Relaxed structures from a DFT study of ScBr3 adsorbed on Al/Sc-terminated Al3Sc(111)

They can include metastable forms and reference structures, such as a clean host or a free molecule. Learned potentials proposed many of the starting structures, and made any amorphous part.

A slab (Al48Br3Sc17), relaxed in rev-vdW-DF2 with the first 32 atoms held:
68
Lattice="11.5808 0 0 -5.7904 10.0292 0 0 0 22.5" pbc="T T F"
Sc 0 0 6
Al 2.895 0 6
Sc 5.79 0 6
Al 8.686 0 6
Al -1.448 2.507 6
Al 1.448 2.507 6
Al 4.343 2.507 6
Al 7.238 2.507 6
Sc -2.895 5.015 6
Al 0 5.015 6
Sc 2.895 5.015 6
Al 5.79 5.015 6
Al -4.343 7.522 6
Al -1.448 7.522 6
Al 1.448 7.522 6
Al 4.343 7.522 6
Al 1.448 0.836 8.364
Al 4.343 0.836 8.364
Al 7.238 0.836 8.364
Al 10.133 0.836 8.364
Sc 0 3.343 8.364
Al 2.895 3.343 8.364
Sc 5.79 3.343 8.364
Al 8.686 3.343 8.364
Al -1.448 5.85 8.364
Al 1.448 5.85 8.364
Al 4.343 5.85 8.364
Al 7.238 5.85 8.364
Sc -2.895 8.358 8.364
Al 0 8.358 8.364
Sc 2.895 8.358 8.364
Al 5.79 8.358 8.364
Sc 2.891 1.689 10.693
Sc 8.682 1.674 10.714
Al -2.898 6.685 10.746
Sc 0.006 6.683 10.687
Sc 5.774 6.681 10.693
Al -4.352 9.199 10.746
Al -1.448 9.197 10.746
Al -0.019 1.695 10.819
Al 5.803 1.692 10.814
Al -1.446 4.16 10.811
Al 1.403 4.159 10.767
Al 4.375 4.16 10.761
Al 7.227 4.158 10.814
Al 2.89 6.735 10.767
Al 1.465 9.202 10.811
Al 4.313 9.198 10.819
Al 2.888 0.001 12.988
Al -4.347 7.528 12.988
Al -1.441 7.518 12.996
Sc 2.891 5.017 13.055
Al 1.432 2.558 13.195
Al 4.354 2.56 13.186
Al 0.025 4.979 13.181
Al 5.75 4.978 13.185
Al 1.491 7.518 13.18
Al 4.291 7.511 13.196
Al -1.442 2.525 13.275
Al 7.231 2.512 13.288
Sc -2.898 5.085 13.331
Sc -5.734 9.997 13.34
Sc -0.062 9.996 13.331
Al 2.883 10.016 13.275
Sc -2.896 8.358 15.32
Br -2.916 5.818 16.008
Br -5.097 9.632 16.006
Br -0.704 9.642 16.008

A slab (Al48Br3Sc17), relaxed in rev-vdW-DF2 with the first 32 atoms held:
68
Lattice="11.5808 0 0 -5.7904 10.0292 0 0 0 22.5" pbc="T T F"
Sc 0 0 6
Al 2.895 0 6
Sc 5.79 0 6
Al 8.686 0 6
Al -1.448 2.507 6
Al 1.448 2.507 6
Al 4.343 2.507 6
Al 7.238 2.507 6
Sc -2.895 5.015 6
Al 0 5.015 6
Sc 2.895 5.015 6
Al 5.79 5.015 6
Al -4.343 7.522 6
Al -1.448 7.522 6
Al 1.448 7.522 6
Al 4.343 7.522 6
Al 1.448 0.836 8.364
Al 4.343 0.836 8.364
Al 7.238 0.836 8.364
Al 10.133 0.836 8.364
Sc 0 3.343 8.364
Al 2.895 3.343 8.364
Sc 5.79 3.343 8.364
Al 8.686 3.343 8.364
Al -1.448 5.85 8.364
Al 1.448 5.85 8.364
Al 4.343 5.85 8.364
Al 7.238 5.85 8.364
Sc -2.895 8.358 8.364
Al 0 8.358 8.364
Sc 2.895 8.358 8.364
Al 5.79 8.358 8.364
Sc 2.893 1.674 10.686
Sc 8.68 1.675 10.691
Sc -0.003 6.688 10.668
Sc 5.787 6.686 10.686
Al -0.003 1.716 10.763
Al 5.787 1.696 10.85
Al -1.462 4.172 10.782
Al 1.454 4.17 10.786
Al 4.354 4.172 10.842
Al -2.91 6.687 10.784
Al 2.906 6.685 10.786
Al -4.312 9.175 10.758
Al -1.457 9.206 10.784
Al 1.446 9.209 10.781
Al 4.302 9.173 10.763
Al 7.215 4.17 10.85
Sc 11.579 0 13.044
Al -0.005 4.887 13.009
Al -1.561 7.586 13.014
Al 1.555 7.589 13.009
Al -1.429 2.484 13.195
Al 1.432 2.469 13.199
Al -4.364 7.565 13.186
Al 4.367 7.554 13.2
Al -2.943 10.024 13.185
Al 2.924 10.024 13.195
Al 4.352 2.524 13.257
Al 7.223 2.516 13.276
Al 5.78 4.998 13.257
Sc -2.832 5.053 13.344
Sc 2.825 5.054 13.35
Sc -0.002 9.955 13.342
Sc -0.003 6.689 15.242
Br -2.179 5.42 16.001
Br 2.18 5.427 16
Br 0.006 9.21 15.998
